Relaxed structures: F-43m GaSb(110) on C2/m CuNbO3(110)

3 cells of GaSb(110) on 2 of CuNbO3(110), with [001] along [1-10]; the film is strained by +4.9% and +2.0% in the plane and −1.7% along its normal. The learned potential PET-MAD placed the film on the substrate, for up to three pairs of terminations. DFT then relaxed up to 6 Å on each side of the interface, with the rest of the substrate held and the rest of the film rigid, and the same atoms of each slab alone.

The interface (32 Cu, 33 Ga, 32 Nb, 96 O and 33 Sb atoms), relaxed in r2SCAN+rVV10:
226
Lattice="6.34 0 0 0.3563 13.3643 0 0 0 61.44" pbc="T T F"
O 5.029 2.11 6.861
O 5.207 8.792 6.861
O 1.868 6.198 7.931
O 2.046 12.88 7.931
O 4.343 4.659 8.118
O 4.521 11.342 8.118
O 0.819 3.576 8.229
O 0.997 10.258 8.229
Nb 5.327 2.837 8.376
Nb 5.505 9.519 8.376
Cu 2.504 1.007 8.534
Cu 2.683 7.689 8.534
Nb 2.397 4.598 8.576
Nb 2.576 11.28 8.576
Cu 5.104 6.234 8.84
Cu 5.282 12.916 8.84
O 3.296 2.572 9.088
O 3.474 9.255 9.088
O 5.754 1.14 9.424
O 5.932 7.822 9.424
O 2.518 4.735 10.451
O 2.696 11.417 10.451
O 5.162 3.301 10.695
O 5.341 9.984 10.695
Cu 3.436 6.253 11.002
Cu 3.614 12.935 11.002
O 1.467 2.174 11.135
O 1.645 8.856 11.135
Nb 3.247 2.834 11.179
Nb 3.425 9.516 11.179
Cu 5.875 4.878 11.254
Cu 6.053 11.56 11.254
Nb 6.096 1.383 11.413
Nb 6.274 8.065 11.413
O 4.009 1.133 11.638
O 4.188 7.815 11.638
O 0.35 6.369 11.838
O 0.528 13.051 11.838
O 3.314 3.71 12.811
O 3.493 10.392 12.811
O 5.967 2.222 13.206
O 6.145 8.904 13.206
O 2.766 6.279 14.086
O 2.944 12.962 14.086
Nb 3.24 4.61 14.549
O 5.272 4.775 14.479
Nb 3.418 11.293 14.549
O 5.45 11.457 14.479
Cu 3.376 1.073 14.755
O 1.5 3.758 14.842
Cu 3.555 7.756 14.755
O 1.679 10.441 14.842
Nb 6.135 3.011 14.885
Nb 6.313 9.693 14.885
Cu 5.967 6.359 15.173
Cu 6.145 13.041 15.173
O 4.085 2.654 15.35
O 4.263 9.336 15.35
O 0.253 1.257 15.743
O 0.431 7.939 15.743
O 3.404 4.825 16.571
O 3.582 11.507 16.571
O 5.912 3.428 16.964
O 6.09 10.11 16.964
Cu 4.208 6.406 17.142
Cu 4.386 13.088 17.142
Nb 3.862 3.071 17.43
Nb 4.04 9.754 17.43
O 2.157 2.324 17.472
O 2.335 9.006 17.472
Cu 0.28 5.009 17.559
Cu 0.459 11.691 17.559
O 4.725 1.307 17.835
Nb 0.417 1.472 17.766
O 4.903 7.989 17.835
Nb 0.596 8.154 17.766
O 1.069 6.485 18.228
O 1.247 13.167 18.228
O 4.03 3.86 19.109
O 4.208 10.542 19.109
O 0.342 2.372 19.503
O 0.521 9.054 19.503
O 3.481 6.429 20.384
O 3.659 13.112 20.384
Nb 3.955 4.76 20.847
O 5.987 4.925 20.777
Nb 4.133 11.443 20.847
O 6.165 11.607 20.777
Cu 4.092 1.224 21.053
O 2.216 3.908 21.14
Cu 4.27 7.906 21.053
O 2.394 10.591 21.14
Nb 0.51 3.161 21.182
Nb 0.689 9.843 21.182
Cu 0.342 6.509 21.471
Cu 0.52 13.191 21.471
O 4.8 2.804 21.648
O 4.978 9.486 21.648
O 0.969 1.407 22.041
O 1.147 8.089 22.041
O 4.119 4.975 22.869
O 4.297 11.657 22.869
O 0.287 3.578 23.262
O 0.466 10.26 23.262
Cu 4.924 6.556 23.439
Cu 5.102 13.238 23.439
Nb 4.577 3.221 23.728
Nb 4.755 9.904 23.728
O 2.872 2.474 23.77
O 3.05 9.156 23.77
Cu 0.996 5.159 23.857
Cu 1.174 11.841 23.857
O 5.44 1.457 24.133
Nb 1.133 1.622 24.063
O 5.619 8.139 24.133
Nb 1.311 8.304 24.063
O 1.784 6.635 24.526
O 1.962 13.317 24.526
O 4.745 4.01 25.406
O 4.923 10.692 25.406
O 1.058 2.522 25.801
O 1.236 9.204 25.801
O 4.341 13.238 26.691
O 4.228 6.517 26.877
O 0.534 11.729 26.981
O 0.366 5.054 27.093
Nb 4.819 11.569 27.15
Nb 4.654 4.805 27.216
Cu 4.799 1.341 27.339
Nb 1.182 3.305 27.501
O 2.929 4.015 27.523
Cu 5.015 8.015 27.452
Nb 1.361 10.009 27.46
O 3.106 10.724 27.47
Cu 1.212 13.31 27.638
Cu 1.067 6.64 27.735
O 5.507 2.911 27.949
O 5.731 9.6 27.978
O 1.663 1.491 28.229
O 1.889 8.212 28.284
O 5.13 11.751 29.118
O 4.97 5.054 29.277
O 1.056 3.644 29.61
O 1.254 10.41 29.566
Cu 5.858 13.36 29.662
Cu 5.763 6.666 29.821
Cu 2.169 11.968 29.884
Nb 5.574 10.09 30.123
O 2.911 0.01 30.154
Nb 1.996 1.562 30.186
Nb 5.374 3.315 30.16
Nb 2.149 8.418 30.225
O 3.809 9.394 30.205
O 6.251 1.519 30.333
O 3.531 2.66 30.283
Cu 1.869 5.174 30.353
O 2.78 6.787 30.549
O 6.449 8.282 30.503
O 5.756 10.998 31.683
O 5.548 3.7 31.905
Sb 1.347 0.75 33.016
Sb 1.836 5.032 33.095
Sb 1.927 9.452 33.109
Ga 0.396 11.656 33.201
Ga 0.097 3.089 33.503
Ga 0.554 7.25 33.672
Ga 3.041 0.657 35.11
Sb 4.98 11.814 35.201
Ga 3.249 5.13 35.324
Sb 4.857 7.305 35.314
Ga 3.464 9.586 35.262
Sb 4.63 2.864 35.358
Sb 1.528 0.631 37.34
Ga 6.359 2.858 37.392
Sb 1.608 5.098 37.408
Ga 6.524 7.365 37.413
Sb 1.772 9.581 37.35
Ga 6.586 11.822 37.355
Ga 3.134 0.668 39.498
Sb 4.743 2.877 39.498
Ga 3.253 5.123 39.498
Sb 4.862 7.332 39.498
Ga 3.372 9.578 39.498
Sb 4.98 11.787 39.498
Sb 1.513 0.65 41.622
Ga 6.364 2.896 41.622
Sb 1.632 5.105 41.622
Ga 6.483 7.351 41.622
Sb 1.751 9.56 41.622
Ga 6.601 11.805 41.622
Ga 3.134 0.668 43.745
Sb 4.743 2.877 43.745
Ga 3.253 5.123 43.745
Sb 4.862 7.332 43.745
Ga 3.372 9.578 43.745
Sb 4.98 11.787 43.745
Sb 1.513 0.65 45.869
Ga 6.364 2.896 45.869
Sb 1.632 5.105 45.869
Ga 6.483 7.351 45.869
Sb 1.751 9.56 45.869
Ga 6.601 11.805 45.869
Ga 3.134 0.668 47.993
Sb 4.743 2.877 47.993
Ga 3.253 5.123 47.993
Sb 4.862 7.332 47.993
Ga 3.372 9.578 47.993
Sb 4.98 11.787 47.993
Sb 1.53 0.657 50.125
Ga 6.371 2.903 50.116
Sb 1.649 5.112 50.125
Ga 6.49 7.358 50.116
Sb 1.768 9.566 50.125
Ga 6.609 11.812 50.116
Sb 4.709 2.893 52.226
Sb 4.828 7.348 52.226
Sb 4.947 11.803 52.226
Ga 3.111 0.685 52.309
Ga 3.229 5.139 52.309
Ga 3.348 9.594 52.309
Ga 0.469 2.899 53.819
Ga 0.588 7.354 53.819
Ga 0.706 11.809 53.819
Sb 1.678 0.647 54.565
Sb 1.797 5.101 54.565
Sb 1.915 9.556 54.565

The strained slab of F-43m GaSb(110) alone (33 Ga and 33 Sb atoms), relaxed in r2SCAN+rVV10:
66
Lattice="6.34 0 0 0.3563 13.3643 0 0 0 35.84" pbc="T T F"
Sb 1.697 0.63 7.11
Sb 1.815 5.085 7.11
Sb 1.935 9.539 7.109
Ga 0.493 2.881 7.853
Ga 0.611 7.337 7.852
Ga 0.731 11.79 7.853
Ga 3.13 0.664 9.37
Sb 4.73 2.871 9.437
Ga 3.248 5.119 9.37
Sb 4.849 7.325 9.437
Ga 3.367 9.574 9.369
Sb 4.968 11.78 9.437
Sb 1.552 0.642 11.54
Sb 1.671 5.097 11.54
Sb 1.79 9.551 11.54
Ga 6.397 2.888 11.556
Ga 6.515 7.342 11.555
Ga 6.634 11.797 11.556
Ga 3.161 0.655 13.673
Sb 4.769 2.864 13.673
Ga 3.28 5.11 13.673
Sb 4.888 7.319 13.673
Ga 3.399 9.565 13.673
Sb 5.007 11.774 13.673
Sb 1.54 0.637 15.797
Ga 6.391 2.882 15.797
Sb 1.659 5.092 15.797
Ga 6.509 7.337 15.797
Sb 1.778 9.546 15.797
Ga 6.628 11.792 15.797
Ga 3.161 0.655 17.92
Sb 4.769 2.864 17.92
Ga 3.28 5.11 17.92
Sb 4.888 7.319 17.92
Ga 3.399 9.565 17.92
Sb 5.007 11.774 17.92
Sb 1.54 0.637 20.044
Ga 6.391 2.882 20.044
Sb 1.659 5.092 20.044
Ga 6.509 7.337 20.044
Sb 1.778 9.546 20.044
Ga 6.628 11.792 20.044
Ga 3.161 0.655 22.168
Sb 4.769 2.864 22.168
Ga 3.28 5.11 22.168
Sb 4.888 7.319 22.168
Ga 3.399 9.565 22.168
Sb 5.007 11.774 22.168
Sb 1.557 0.643 24.3
Ga 6.398 2.89 24.291
Sb 1.676 5.098 24.3
Ga 6.517 7.344 24.291
Sb 1.794 9.553 24.3
Ga 6.636 11.799 24.291
Sb 4.736 2.88 26.401
Sb 4.855 7.335 26.401
Sb 4.973 11.789 26.401
Ga 3.137 0.671 26.484
Ga 3.256 5.126 26.484
Ga 3.375 9.581 26.484
Ga 0.495 2.886 27.994
Ga 0.614 7.341 27.994
Ga 0.733 11.795 27.994
Sb 1.705 0.633 28.74
Sb 1.823 5.088 28.74
Sb 1.942 9.543 28.74

The interface (32 Cu, 33 Ga, 32 Nb, 96 O and 33 Sb atoms), relaxed in r2SCAN+rVV10:
226
Lattice="6.34 0 0 0.3563 13.3643 0 0 0 61.44" pbc="T T F"
O 2.152 4.808 6.827
O 2.331 11.49 6.827
O 4.489 3.447 7.263
Cu 2.86 6.419 7.256
O 4.667 10.129 7.263
Cu 3.039 13.101 7.256
Cu 5.193 5.119 7.365
Cu 5.371 11.801 7.365
O 0.738 2.466 7.481
O 0.916 9.148 7.481
O 5.731 0.064 7.611
O 5.909 6.746 7.611
O 3.358 1.391 7.672
Nb 2.476 3.261 7.719
O 3.536 8.073 7.672
Nb 2.654 9.944 7.719
Nb 5.354 1.785 8.005
Nb 5.532 8.467 8.005
O 2.53 3.653 9.519
O 2.708 10.335 9.519
O 5.346 2.052 9.878
O 5.524 8.734 9.878
O 1.981 6.176 10.836
O 2.159 12.858 10.836
O 4.552 4.629 11.178
O 4.73 11.312 11.178
Nb 2.528 4.519 11.271
Nb 2.707 11.201 11.271
Cu 2.633 0.952 11.483
Cu 2.811 7.634 11.483
Nb 5.434 2.862 11.608
O 0.779 3.616 11.558
Nb 5.612 9.545 11.608
O 0.958 10.298 11.558
Cu 5.243 6.211 11.885
Cu 5.421 12.893 11.885
O 3.383 2.518 12.045
O 3.561 9.2 12.045
O 5.878 1.107 12.452
O 6.056 7.789 12.452
O 2.688 4.675 13.28
O 2.867 11.357 13.28
O 5.197 3.278 13.673
O 5.375 9.96 13.673
Cu 3.493 6.256 13.85
Cu 3.671 12.938 13.85
Nb 3.146 2.921 14.139
Nb 3.325 9.604 14.139
O 1.441 2.174 14.181
O 1.619 8.856 14.181
Cu 5.905 4.859 14.268
Cu 6.083 11.541 14.268
O 4.01 1.157 14.544
Nb 6.042 1.322 14.474
O 4.188 7.839 14.544
Nb 6.22 8.004 14.474
O 0.354 6.335 14.937
O 0.532 13.017 14.937
O 3.314 3.71 15.818
O 3.493 10.392 15.818
O 5.967 2.222 16.212
O 6.145 8.904 16.212
O 2.766 6.279 17.093
O 2.944 12.962 17.093
O 5.272 4.775 17.486
O 5.45 11.457 17.486
Nb 3.24 4.61 17.555
Nb 3.418 11.293 17.555
Cu 3.376 1.073 17.762
O 1.5 3.758 17.849
Cu 3.555 7.756 17.762
O 1.679 10.441 17.849
Nb 6.135 3.011 17.891
Nb 6.313 9.693 17.891
Cu 5.967 6.359 18.179
Cu 6.145 13.041 18.179
O 4.085 2.654 18.357
O 4.263 9.336 18.357
O 0.253 1.257 18.75
O 0.431 7.939 18.75
O 3.404 4.825 19.578
O 3.582 11.507 19.578
O 5.912 3.428 19.971
O 6.09 10.11 19.971
Cu 4.208 6.406 20.148
Cu 4.386 13.088 20.148
Nb 3.862 3.071 20.436
Nb 4.04 9.754 20.436
O 2.157 2.324 20.479
O 2.335 9.006 20.479
Cu 0.28 5.009 20.566
Cu 0.459 11.691 20.566
O 4.725 1.307 20.842
Nb 0.417 1.472 20.772
O 4.903 7.989 20.842
Nb 0.596 8.154 20.772
O 1.069 6.485 21.235
O 1.247 13.167 21.235
O 4.03 3.86 22.115
O 4.208 10.542 22.115
O 0.342 2.372 22.51
O 0.521 9.054 22.51
O 3.481 6.429 23.39
O 3.659 13.112 23.39
O 5.987 4.925 23.784
O 6.165 11.607 23.784
Nb 3.955 4.76 23.853
Nb 4.133 11.443 23.853
Cu 4.092 1.224 24.06
O 2.216 3.908 24.146
Cu 4.27 7.906 24.06
O 2.394 10.591 24.146
Nb 0.51 3.161 24.189
Nb 0.689 9.843 24.189
Cu 0.342 6.509 24.477
Cu 0.52 13.191 24.477
O 4.8 2.804 24.655
O 4.978 9.486 24.655
O 0.969 1.407 25.048
O 1.147 8.089 25.048
O 4.119 4.975 25.875
O 4.297 11.657 25.875
O 0.252 3.58 26.285
O 0.479 10.262 26.271
Cu 5.122 13.229 26.442
Cu 4.934 6.543 26.471
O 2.888 2.404 26.654
Nb 4.549 3.214 26.743
O 3.086 9.129 26.744
Nb 4.773 9.91 26.747
Cu 0.987 5.146 26.85
Cu 1.181 11.843 26.863
Nb 1.339 8.265 27.046
O 5.458 1.447 27.144
Nb 1.128 1.607 27.061
O 5.647 8.128 27.154
O 1.827 6.596 27.486
O 1.944 13.313 27.57
O 4.924 10.7 28.428
O 4.459 3.811 28.525
O 1.219 2.665 28.729
O 1.346 9.166 28.767
O 4.177 6.297 29.596
Cu 4.952 7.817 30.11
O 4.621 12.977 30.176
Nb 4.583 4.671 30.256
Nb 4.771 11.204 30.326
Nb 1.101 3.097 30.519
O 0.206 5.076 30.451
Nb 1.267 9.705 30.527
O 2.949 10.624 30.515
O 5.688 9.352 30.663
Cu 4.833 1.18 30.91
O 5.544 2.938 30.875
O 0.457 11.503 30.897
O 2.793 4.014 31.115
Cu 0.899 6.672 31.065
Cu 1.175 13.165 31.305
O 1.444 1.509 31.362
O 1.743 8.244 31.674
Sb 4.381 6.143 33.077
Sb 4.21 10.644 33.224
Sb 4.066 1.485 33.298
Ga 2.981 3.898 33.265
Ga 2.821 8.303 33.308
Ga 2.795 12.831 33.641
Sb 0.954 3.864 35.135
Ga 5.819 6.101 35.287
Sb 1.042 8.309 35.294
Ga 5.833 10.523 35.324
Ga 5.636 1.711 35.38
Sb 0.978 12.771 35.462
Ga 2.502 3.901 37.362
Sb 4.162 6.079 37.394
Ga 2.652 8.314 37.424
Sb 4.245 10.513 37.448
Ga 2.809 12.787 37.439
Sb 4.003 1.675 37.461
Ga 5.645 1.653 39.542
Sb 0.914 3.862 39.542
Ga 5.764 6.108 39.542
Sb 1.032 8.317 39.542
Ga 5.883 10.562 39.542
Sb 1.151 12.771 39.542
Sb 4.024 1.634 41.666
Ga 2.535 3.88 41.665
Sb 4.143 6.089 41.666
Ga 2.654 8.335 41.665
Sb 4.262 10.544 41.666
Ga 2.772 12.79 41.665
Ga 5.645 1.653 43.789
Sb 0.914 3.862 43.789
Ga 5.764 6.108 43.789
Sb 1.032 8.317 43.789
Ga 5.883 10.562 43.789
Sb 1.151 12.771 43.789
Sb 4.024 1.634 45.913
Ga 2.535 3.88 45.913
Sb 4.143 6.089 45.913
Ga 2.654 8.335 45.913
Sb 4.262 10.544 45.913
Ga 2.772 12.79 45.913
Ga 5.645 1.653 48.036
Sb 0.914 3.862 48.036
Ga 5.764 6.108 48.036
Sb 1.032 8.317 48.036
Ga 5.883 10.562 48.036
Sb 1.151 12.771 48.036
Sb 4.041 1.641 50.169
Ga 2.542 3.887 50.159
Sb 4.16 6.096 50.169
Ga 2.661 8.342 50.159
Sb 4.279 10.551 50.169
Ga 2.78 12.797 50.159
Sb 0.88 3.877 52.27
Sb 0.999 8.332 52.27
Sb 1.118 12.787 52.27
Ga 5.621 1.669 52.353
Ga 5.74 6.124 52.353
Ga 5.859 10.579 52.353
Ga 2.98 3.884 53.862
Ga 3.098 8.338 53.862
Ga 3.217 12.793 53.862
Sb 4.189 1.631 54.609
Sb 4.308 6.086 54.609
Sb 4.426 10.541 54.609
